Relaxed structures from a DFT study of a vacancy of O next to interstitial H in BeO (P63mc)

They can include metastable forms and reference structures, such as a clean host or a free molecule. Learned potentials proposed many of the starting structures, and made any amorphous part.

A periodic cell (Be112HO111, charge -3), relaxed in DD-r2SCAN (33.8% exact exchange):
224
Lattice="-1.3347 -11.5586 4.3327 -9.3427 -6.9352 -4.3327 9.3427 2.3117 -8.6653" pbc="T T T"
O -0.003 -7.694 -11.379
O -1.343 -5.392 -11.366
O 1.323 -5.386 -11.393
O 2.67 -3.075 -11.37
Be -0.006 -6.16 -10.838
Be 1.334 -3.852 -10.838
O 2.672 -6.11 -9.298
O -1.335 -13.099 -9.197
O -0.006 -10.784 -9.199
O -1.331 -8.476 -9.195
O 1.332 -8.468 -9.241
O -2.657 -6.176 -9.177
O 0.001 -6.169 -9.209
O 1.335 -3.85 -9.207
O 4.009 -3.825 -9.226
O 5.336 -1.527 -9.198
Be -1.337 -14.641 -8.673
Be -0.006 -12.323 -8.67
Be -1.336 -10.015 -8.666
Be 1.337 -9.983 -8.661
Be -2.662 -7.707 -8.661
Be 0.034 -7.71 -8.652
Be 2.74 -7.644 -8.693
Be -1.325 -5.402 -8.655
Be 1.352 -5.412 -8.672
Be 4.01 -5.393 -8.685
Be 0.001 -3.099 -8.661
Be 2.671 -3.09 -8.672
Be 5.336 -3.073 -8.669
Be 6.671 -0.756 -8.672
O 3.947 -9.948 -7.064
O 1.336 -5.426 -7.065
O 4.057 -5.314 -7.1
O -1.329 -14.645 -7.032
O -2.669 -12.326 -7.032
O -0.014 -12.342 -7.031
O 2.661 -12.312 -7.029
O 1.274 -10.053 -7.035
O -4.011 -10.021 -7.035
O -1.352 -10.023 -7.027
O -5.34 -7.715 -7.028
O -2.676 -7.713 -7.027
O -0.025 -7.723 -7.022
O -3.994 -5.413 -6.998
O -1.329 -5.403 -7.02
O 6.71 -5.346 -7.034
O 0.011 -3.098 -7.027
O 2.666 -3.086 -7.038
O 5.349 -3.056 -7.035
O 8.015 -3.063 -7.03
O 3.993 -0.787 -7.022
O 6.681 -0.771 -7.029
Be 3.279 -8.305 -6.858
Be 2.775 -6.505 -6.695
Be -2.68 -15.409 -6.484
Be -4.014 -13.109 -6.493
Be -1.345 -13.109 -6.506
Be 1.334 -13.088 -6.504
Be -5.345 -10.81 -6.515
Be -2.676 -10.796 -6.508
Be -0.02 -10.801 -6.494
Be 2.65 -10.718 -6.496
Be -4.005 -8.483 -6.509
Be -1.336 -8.479 -6.492
Be -5.323 -6.165 -6.498
Be -2.66 -6.168 -6.495
Be 0.04 -6.192 -6.498
Be 5.293 -6.229 -6.548
Be -1.326 -3.861 -6.496
Be 1.359 -3.916 -6.507
Be 4.008 -3.868 -6.515
Be 6.674 -3.847 -6.507
Be 2.665 -1.559 -6.501
Be 5.34 -1.537 -6.502
Be 8.014 -1.533 -6.497
Be 6.667 0.772 -6.475
Be 1.324 -8.504 -6.404
H 3.844 -7.305 -6.211
Be 2.686 -7.783 -4.983
O -2.659 -15.423 -4.85
O -4.004 -13.1 -4.857
O -1.342 -13.115 -4.865
O 1.327 -13.102 -4.866
O -5.34 -10.785 -4.877
O -2.675 -10.796 -4.873
O -0.027 -10.821 -4.854
O 2.648 -10.796 -4.852
O 5.33 -10.782 -4.876
O -6.678 -8.473 -4.879
O -4.013 -8.473 -4.879
O -1.375 -8.481 -4.856
O 6.689 -8.476 -4.875
O -5.337 -6.158 -4.863
O -2.672 -6.161 -4.857
O -0.016 -6.174 -4.85
O 5.341 -6.167 -4.872
O -1.337 -3.853 -4.855
O 1.33 -3.864 -4.865
O 4.004 -3.855 -4.868
O 6.672 -3.847 -4.864
O 2.669 -1.553 -4.862
O 5.341 -1.542 -4.861
O -6.681 -13.073 -4.832
O 1.187 -8.547 -4.755
O 2.639 -6.15 -4.818
O -5.325 -15.424 -4.718
Be -6.648 -14.657 -4.373
Be -6.676 -10.019 -4.353
Be -4.004 -10.018 -4.356
O 4.008 -8.516 -4.411
Be -5.34 -7.7 -4.352
Be 3.965 -5.443 -4.357
Be -5.331 -16.925 -4.329
Be -4.028 -14.663 -4.334
Be -5.344 -12.339 -4.342
Be -2.677 -12.342 -4.34
Be -0.013 -12.343 -4.332
Be 2.657 -12.325 -4.331
Be 3.988 -10.063 -4.302
Be -1.34 -10.02 -4.335
Be 1.307 -10.027 -4.288
Be 6.658 -10.002 -4.344
Be -8.017 -7.701 -4.349
Be -2.679 -7.703 -4.335
Be -0.028 -7.712 -4.283
Be 5.354 -7.696 -4.341
Be -4.001 -5.378 -4.34
Be -1.329 -5.395 -4.332
Be 1.35 -5.437 -4.33
Be 6.655 -5.4 -4.349
Be 0.006 -3.093 -4.341
Be 2.667 -3.107 -4.347
Be 5.33 -3.094 -4.344
Be 1.336 -0.779 -4.337
Be 4.005 -0.775 -4.332
O -7.981 -16.956 -2.682
O -6.68 -14.63 -2.674
O -3.981 -14.636 -2.669
O -8.011 -12.318 -2.701
O -5.331 -12.335 -2.718
O -2.661 -12.337 -2.709
O -0.005 -12.342 -2.694
O 3.996 -10.107 -2.654
O -6.67 -10.01 -2.737
O -3.986 -10.007 -2.741
O -1.328 -10.015 -2.704
O 1.329 -10.044 -2.656
Be 3.942 -8.453 -2.743
O -5.334 -7.69 -2.736
O -2.674 -7.692 -2.706
O -0.036 -7.693 -2.652
O 5.398 -7.674 -2.675
O -4.003 -5.374 -2.704
O -1.346 -5.376 -2.692
O 1.312 -5.385 -2.676
O 4.005 -5.4 -2.69
O -0.006 -3.077 -2.701
O 2.664 -3.09 -2.703
O -2.685 -3.045 -2.701
O 1.342 -0.778 -2.7
O 2.622 -7.698 -2.501
Be -7.999 -15.4 -2.169
Be -5.337 -15.405 -2.189
Be -9.34 -13.089 -2.166
Be -6.673 -13.094 -2.173
Be -4.001 -13.099 -2.168
Be -1.332 -13.118 -2.17
Be -8.003 -10.778 -2.176
Be -5.32 -10.787 -2.214
Be -2.658 -10.791 -2.186
Be 0.001 -10.795 -2.155
Be -6.673 -8.462 -2.213
Be -4.004 -8.468 -2.188
Be -1.343 -8.472 -2.152
Be -5.336 -6.153 -2.179
Be -2.673 -6.153 -2.168
Be -0.005 -6.159 -2.154
Be 2.659 -6.2 -2.164
Be 1.325 -3.863 -2.174
Be -4.012 -3.822 -2.173
Be -1.351 -3.829 -2.175
Be 2.668 -1.552 -2.179
Be -0.011 -1.536 -2.18
Be 2.665 -10.797 -2.132
Be 1.345 -8.467 -2.143
O -5.28 -10.792 -0.644
O -2.626 -10.806 -0.586
O -3.995 -8.449 -0.587
O -9.332 -17.721 -0.531
O -8.01 -15.404 -0.525
O -5.341 -15.4 -0.53
O -6.678 -13.083 -0.54
O -4.001 -13.092 -0.535
O -1.33 -13.111 -0.535
O 0.007 -10.803 -0.525
O 2.667 -10.802 -0.502
O -1.343 -8.478 -0.521
O 1.305 -8.493 -0.482
O -0.008 -6.157 -0.516
O -2.669 -6.149 -0.536
O -1.34 -3.842 -0.537
O 1.325 -3.842 -0.537
O -0.008 -1.535 -0.543
Be -8.006 -16.943 -0.003
Be -6.673 -14.615 -0.001
Be -4.009 -14.622 -0.004
Be -5.344 -12.274 -0.014
Be -2.668 -12.317 -0.015
Be -3.974 -10.003 -0.011
Be -1.331 -10.023 0.005
Be 1.338 -10.018 0.012
Be -2.68 -7.705 0.012
Be -0.004 -7.709 0.013
Be -1.338 -5.386 0.001
Be 1.337 -5.392 0.002
Be -0.005 -3.073 -0.01
O -3.702 -9.926 1.493
O -2.659 -12.324 1.619
O -1.241 -10.016 1.635
O 0.007 -7.692 1.648
Be -4.052 -13.005 2.145
Be -2.627 -10.761 2.131
Be 0.033 -10.787 2.165
Be -1.338 -8.47 2.154

A periodic cell (Be112HO111, charge -1), relaxed in r2SCAN:
224
Lattice="-1.3454 -11.6516 4.3706 -9.4179 -6.9909 -4.3706 9.4179 2.3303 -8.7412" pbc="T T T"
O 2.686 -3.107 -11.46
O 0.004 -7.771 -11.441
O -1.347 -5.435 -11.442
O 1.358 -5.432 -11.44
Be 0.003 -6.212 -10.926
Be 1.345 -3.883 -10.924
O -1.348 -13.207 -9.277
O 0.001 -10.876 -9.272
O -1.346 -8.546 -9.268
O 1.348 -8.547 -9.269
O -2.694 -6.214 -9.271
O 0.001 -6.215 -9.271
O 2.694 -6.217 -9.27
O 1.344 -3.882 -9.272
O 4.033 -3.884 -9.275
O 5.375 -1.553 -9.276
Be -1.352 -14.771 -8.756
Be -0.003 -12.431 -8.742
Be -1.344 -10.099 -8.739
Be 1.352 -10.101 -8.735
Be -2.693 -7.767 -8.739
Be 0.002 -7.768 -8.738
Be 2.697 -7.773 -8.734
Be -4.04 -5.439 -8.741
Be -1.346 -5.438 -8.741
Be 1.346 -5.44 -8.742
Be 4.038 -5.437 -8.739
Be 2.691 -3.105 -8.742
Be 5.383 -3.102 -8.745
Be 6.722 -0.764 -8.727
Be 8.071 1.547 -8.737
O -1.349 -14.761 -7.094
O -2.691 -12.429 -7.091
O -0.008 -12.429 -7.091
O 2.666 -12.432 -7.093
O -4.029 -10.099 -7.089
O -1.344 -10.098 -7.089
O 1.345 -10.099 -7.087
O 4.04 -10.102 -7.083
O -5.383 -7.77 -7.088
O -2.691 -7.767 -7.088
O 0 -7.768 -7.087
O 2.692 -7.77 -7.088
O 5.378 -7.76 -7.096
O -4.039 -5.441 -7.095
O -1.346 -5.438 -7.094
O 1.347 -5.441 -7.095
O 4.037 -5.436 -7.09
O 6.726 -5.435 -7.091
O 0.001 -3.104 -7.093
O 2.695 -3.105 -7.095
O 5.382 -3.106 -7.089
O 8.073 -3.112 -7.08
O 4.032 -0.776 -7.086
O 6.722 -0.78 -7.071
Be -2.692 -15.538 -6.555
Be -4.036 -13.21 -6.56
Be -1.348 -13.209 -6.559
Be 1.338 -13.204 -6.557
Be -5.375 -10.876 -6.556
Be -2.688 -10.875 -6.556
Be 0.003 -10.875 -6.556
Be 2.712 -10.875 -6.554
Be 4.05 -8.568 -6.557
Be -4.039 -8.543 -6.555
Be -1.345 -8.543 -6.554
Be 1.35 -8.547 -6.554
Be -5.389 -6.217 -6.557
Be -2.691 -6.211 -6.553
Be -0.001 -6.212 -6.553
Be 2.694 -6.219 -6.557
Be 5.385 -6.221 -6.557
Be -1.346 -3.883 -6.557
Be 1.351 -3.886 -6.565
Be 4.038 -3.884 -6.557
Be 6.728 -3.885 -6.556
Be 2.686 -1.552 -6.551
Be 5.378 -1.553 -6.55
Be 8.072 -1.556 -6.552
Be 6.722 0.78 -6.555
O -5.383 -15.533 -4.901
O -2.692 -15.533 -4.902
O -6.725 -13.205 -4.905
O -4.036 -13.205 -4.908
O -1.347 -13.205 -4.908
O 1.34 -13.204 -4.904
O -5.378 -10.877 -4.905
O -2.69 -10.874 -4.906
O -0.005 -10.875 -4.905
O 2.677 -10.874 -4.898
O 6.726 -8.557 -4.925
O -6.717 -8.546 -4.899
O -4.033 -8.544 -4.905
O -1.346 -8.542 -4.905
O 1.342 -8.543 -4.902
O 4.029 -8.539 -4.901
O -5.386 -6.217 -4.907
O -2.692 -6.211 -4.905
O 0 -6.21 -4.905
O 2.694 -6.216 -4.908
O 5.384 -6.217 -4.906
O -1.346 -3.884 -4.924
O 1.365 -3.893 -4.934
O 4.043 -3.886 -4.907
O 6.728 -3.885 -4.903
O 2.686 -1.555 -4.903
O 5.378 -1.555 -4.899
O 5.334 -10.852 -4.829
Be -6.731 -14.757 -4.371
Be -4.037 -14.757 -4.368
Be -1.347 -14.757 -4.368
Be -5.381 -12.428 -4.369
Be -2.692 -12.428 -4.371
Be -0.003 -12.428 -4.369
Be 2.69 -12.426 -4.371
Be -6.729 -10.097 -4.371
Be -4.037 -10.096 -4.37
Be -1.346 -10.095 -4.37
Be 1.341 -10.098 -4.369
Be 4.02 -10.091 -4.357
Be -8.058 -7.761 -4.358
Be -5.381 -7.77 -4.371
Be -2.69 -7.761 -4.367
Be -0.001 -7.761 -4.367
Be 2.692 -7.767 -4.371
Be 5.386 -7.78 -4.385
Be -4.041 -5.437 -4.373
Be 1.349 -5.437 -4.373
Be 4.039 -5.441 -4.373
Be 6.727 -5.441 -4.373
Be 0.016 -3.113 -4.393
Be 2.693 -3.109 -4.372
Be 5.383 -3.108 -4.369
Be 4.027 -0.78 -4.364
Be -1.346 -5.419 -4.349
Be 1.326 -0.782 -4.342
O -2.786 -3.165 -2.8
O 0.094 -3.165 -2.8
O -8.076 -17.09 -2.719
O -6.733 -14.757 -2.725
O -4.039 -14.756 -2.723
O -8.071 -12.428 -2.717
O -5.381 -12.428 -2.72
O -2.692 -12.425 -2.727
O -0.003 -12.427 -2.72
O -6.727 -10.1 -2.716
O -4.038 -10.096 -2.723
O -1.346 -10.094 -2.723
O 1.339 -10.096 -2.717
O 4.021 -10.092 -2.698
O -5.382 -7.772 -2.718
O -2.69 -7.764 -2.72
O -0.002 -7.763 -2.719
O 2.691 -7.77 -2.718
O 5.382 -7.771 -2.723
O -4.053 -5.453 -2.723
O 1.362 -5.453 -2.724
O -1.346 -5.422 -2.714
O 4.042 -5.441 -2.721
O 2.715 -3.113 -2.723
O 1.34 -0.78 -2.712
Be -8.078 -15.539 -2.187
Be -5.39 -15.538 -2.194
Be -9.418 -13.206 -2.183
Be -6.725 -13.205 -2.181
Be -4.031 -13.199 -2.175
Be -1.353 -13.199 -2.175
Be -8.071 -10.876 -2.179
Be -5.381 -10.876 -2.18
Be -2.692 -10.872 -2.187
Be -0.004 -10.875 -2.18
Be 2.683 -10.873 -2.178
Be -6.724 -8.547 -2.179
Be -4.033 -8.541 -2.185
Be -1.346 -8.538 -2.185
Be 1.341 -8.541 -2.185
Be 4.034 -8.544 -2.182
Be -5.385 -6.219 -2.186
Be -2.68 -6.191 -2.189
Be -0.012 -6.191 -2.189
Be 2.693 -6.219 -2.186
Be -4.059 -3.893 -2.202
Be 1.367 -3.893 -2.201
Be -1.346 -3.71 -2.164
Be -0.177 -1.605 -2.167
Be 2.668 -1.555 -2.184
H -1.346 -2.185 -1.775
O -5.402 -15.545 -0.563
O -2.691 -10.856 -0.552
O -9.414 -17.861 -0.531
O -8.079 -15.535 -0.537
O -6.724 -13.206 -0.533
O -4.03 -13.198 -0.535
O -1.354 -13.198 -0.535
O -5.381 -10.875 -0.534
O -0.003 -10.874 -0.534
O 2.685 -10.877 -0.529
O -4.037 -8.54 -0.536
O -1.345 -8.539 -0.536
O 1.344 -8.544 -0.534
O -2.693 -6.212 -0.532
O 0.002 -6.213 -0.532
O -1.346 -3.895 -0.49
O 1.349 -3.884 -0.535
O 0.045 -1.531 -0.459
Be -8.076 -17.088 -0.002
Be -6.731 -14.759 -0.002
Be -4.054 -14.765 -0.022
Be -5.364 -12.434 0.028
Be -4.036 -10.1 0.002
Be -1.347 -10.098 0.002
Be 1.338 -10.101 0.005
Be -2.692 -7.764 -0.003
Be -0.002 -7.763 -0.001
Be -1.346 -5.434 0.001
Be 1.344 -5.433 -0.002
Be 0.004 -3.095 0.015
Be -2.692 -12.392 0.07
O -1.344 -10.089 1.645
O -0.002 -7.766 1.651
Be -2.692 -10.941 2.114
Be -3.862 -13.257 2.203
Be -0.016 -10.897 2.183
Be -1.35 -8.55 2.183

A periodic cell (Be112HO111, charge -3), relaxed in r2SCAN:
224
Lattice="-1.3454 -11.6516 4.3706 -9.4179 -6.9909 -4.3706 9.4179 2.3303 -8.7412" pbc="T T T"
O -0.003 -7.756 -11.479
O -1.355 -5.435 -11.466
O 1.334 -5.429 -11.492
O 2.691 -3.1 -11.47
Be -0.006 -6.209 -10.933
Be 1.344 -3.882 -10.932
O 2.693 -6.159 -9.378
O -1.346 -13.205 -9.278
O -0.007 -10.871 -9.28
O -1.342 -8.545 -9.276
O 1.342 -8.536 -9.321
O -2.679 -6.225 -9.258
O 0 -6.218 -9.29
O 1.346 -3.881 -9.288
O 4.042 -3.856 -9.307
O 5.379 -1.539 -9.279
Be 2.761 -7.705 -8.762
Be 4.043 -5.437 -8.76
Be -1.348 -14.758 -8.749
Be -0.007 -12.422 -8.745
Be -1.347 -10.096 -8.742
Be 1.348 -10.064 -8.737
Be -2.684 -7.768 -8.737
Be 0.033 -7.772 -8.728
Be 1.362 -5.455 -8.748
Be -1.337 -5.445 -8.731
Be 0 -3.124 -8.737
Be 2.692 -3.115 -8.748
Be 5.379 -3.098 -8.744
Be 6.724 -0.762 -8.748
O 4.091 -5.356 -7.163
O -1.34 -14.763 -7.094
O -2.691 -12.425 -7.094
O -0.014 -12.441 -7.093
O 2.683 -12.411 -7.091
O -4.043 -10.102 -7.097
O -1.363 -10.104 -7.09
O 1.284 -10.136 -7.099
O 3.98 -10.03 -7.127
O -5.383 -7.777 -7.09
O -2.697 -7.775 -7.089
O -0.025 -7.785 -7.085
O -4.026 -5.457 -7.059
O 1.347 -5.47 -7.128
O -1.34 -5.446 -7.082
O 6.764 -5.39 -7.096
O 0.011 -3.123 -7.089
O 2.688 -3.111 -7.1
O 5.392 -3.081 -7.097
O 8.08 -3.087 -7.092
O 4.025 -0.793 -7.084
O 6.735 -0.777 -7.092
Be 3.301 -8.372 -6.92
Be 2.795 -6.559 -6.764
Be -1.356 -13.214 -6.562
Be 1.344 -13.193 -6.56
Be -5.387 -10.897 -6.571
Be -2.698 -10.883 -6.565
Be -0.02 -10.887 -6.551
Be 2.671 -10.803 -6.552
Be -4.037 -8.551 -6.566
Be 5.335 -6.279 -6.605
Be -5.366 -6.215 -6.554
Be -2.682 -6.217 -6.552
Be 0.04 -6.242 -6.555
Be -1.337 -3.892 -6.552
Be 1.37 -3.947 -6.564
Be 4.041 -3.899 -6.572
Be 6.728 -3.879 -6.564
Be 2.687 -1.571 -6.558
Be 5.383 -1.549 -6.559
Be 8.078 -1.545 -6.554
Be -2.702 -15.533 -6.541
Be -4.046 -13.214 -6.549
Be 1.34 -8.572 -6.465
Be -1.346 -8.547 -6.548
Be 6.72 0.779 -6.532
H 3.869 -7.361 -6.272
Be 2.713 -7.843 -5.037
O -2.681 -15.547 -4.893
O -6.734 -13.178 -4.874
O -4.037 -13.205 -4.899
O -1.353 -13.22 -4.908
O 1.338 -13.207 -4.909
O -5.383 -10.871 -4.92
O -2.697 -10.883 -4.915
O -0.027 -10.908 -4.897
O 2.669 -10.883 -4.895
O 5.373 -10.868 -4.92
O -6.731 -8.541 -4.922
O -4.045 -8.541 -4.922
O -1.385 -8.549 -4.899
O 6.743 -8.544 -4.918
O -5.38 -6.208 -4.906
O -2.693 -6.211 -4.9
O -0.015 -6.224 -4.894
O 2.661 -6.2 -4.857
O 5.384 -6.217 -4.915
O -1.347 -3.884 -4.898
O 1.341 -3.895 -4.908
O 4.036 -3.886 -4.911
O 6.725 -3.878 -4.907
O 2.691 -1.565 -4.905
O 5.384 -1.554 -4.904
O -5.368 -15.548 -4.757
O 1.199 -8.614 -4.8
O 4.041 -8.583 -4.452
Be -5.374 -17.06 -4.366
Be -6.701 -14.775 -4.411
Be -4.061 -14.782 -4.371
Be -5.387 -12.438 -4.379
Be -2.699 -12.441 -4.377
Be -0.013 -12.442 -4.37
Be 2.679 -12.424 -4.369
Be -6.73 -10.099 -4.39
Be -4.036 -10.098 -4.392
Be -1.35 -10.1 -4.373
Be 6.711 -10.083 -4.382
Be -8.081 -7.763 -4.387
Be -5.383 -7.762 -4.389
Be -2.7 -7.765 -4.373
Be 5.398 -7.758 -4.379
Be 1.362 -5.482 -4.368
Be 3.997 -5.487 -4.394
Be -4.033 -5.422 -4.377
Be -1.339 -5.439 -4.369
Be 6.708 -5.444 -4.387
Be 0.007 -3.118 -4.379
Be 2.689 -3.132 -4.385
Be 5.372 -3.119 -4.381
Be 1.347 -0.785 -4.375
Be 4.037 -0.781 -4.37
Be 1.318 -10.106 -4.326
Be 4.02 -10.143 -4.341
Be -0.026 -7.775 -4.321
O -6.724 -10.091 -2.76
O -4.019 -10.088 -2.764
Be 3.972 -8.52 -2.767
O -5.377 -7.752 -2.759
O -8.045 -17.092 -2.705
O -4.013 -14.753 -2.692
O -6.734 -14.748 -2.697
O -8.075 -12.417 -2.724
O -5.374 -12.434 -2.74
O -2.683 -12.436 -2.733
O -0.005 -12.441 -2.718
O 4.028 -10.187 -2.678
O -1.339 -10.095 -2.727
O 1.34 -10.124 -2.681
O -2.695 -7.754 -2.73
O -0.035 -7.755 -2.677
O 5.441 -7.736 -2.699
O -4.036 -5.418 -2.728
O -1.357 -5.42 -2.716
O 1.323 -5.429 -2.699
O 4.037 -5.443 -2.713
O -2.706 -3.07 -2.725
O -0.005 -3.102 -2.725
O 2.686 -3.115 -2.727
O 1.353 -0.784 -2.724
O 2.644 -7.76 -2.522
Be -8.063 -15.524 -2.187
Be -5.38 -15.529 -2.208
Be -9.416 -13.195 -2.184
Be -6.727 -13.2 -2.191
Be -4.033 -13.205 -2.186
Be -1.343 -13.223 -2.188
Be -8.067 -10.864 -2.193
Be -5.363 -10.873 -2.23
Be -2.679 -10.878 -2.204
Be 0.002 -10.881 -2.174
Be 2.687 -10.883 -2.151
Be -6.726 -8.53 -2.23
Be -4.036 -8.536 -2.205
Be -1.353 -8.54 -2.171
Be 1.358 -8.534 -2.161
Be 2.681 -6.251 -2.182
Be -5.379 -6.202 -2.197
Be -2.694 -6.202 -2.186
Be -0.004 -6.208 -2.173
Be -4.044 -3.853 -2.192
Be -1.362 -3.86 -2.194
Be 1.336 -3.894 -2.192
Be 2.689 -1.565 -2.197
Be -0.011 -1.548 -2.199
O -5.323 -10.878 -0.647
O -2.648 -10.892 -0.59
O -4.027 -8.517 -0.592
O -9.407 -17.864 -0.536
O -8.074 -15.529 -0.529
O -5.384 -15.525 -0.534
O -6.732 -13.189 -0.545
O -4.033 -13.197 -0.539
O -1.341 -13.217 -0.54
O 0.007 -10.889 -0.53
O 2.689 -10.888 -0.508
O 1.316 -8.561 -0.487
O -1.354 -8.546 -0.527
O -2.691 -6.199 -0.541
O -0.008 -6.207 -0.521
O -1.351 -3.873 -0.542
O 1.336 -3.873 -0.542
O -0.008 -1.547 -0.548
Be -8.07 -17.08 -0.003
Be -6.727 -14.733 0
Be -4.041 -14.74 -0.003
Be -5.387 -12.374 -0.014
Be -2.689 -12.416 -0.014
Be -4.007 -10.083 -0.008
Be -1.341 -10.103 0.005
Be 1.349 -10.099 0.013
Be -2.701 -7.767 0.013
Be -0.003 -7.771 0.013
Be -1.348 -5.429 0.002
Be 1.348 -5.435 0.003
Be -0.005 -3.098 -0.009
O -3.736 -10.007 1.509
O -2.681 -12.423 1.633
O -1.251 -10.096 1.649
O 0.008 -7.754 1.662
Be -4.084 -13.11 2.164
Be 0.033 -10.873 2.184
Be -2.649 -10.847 2.15
Be -1.348 -8.538 2.173
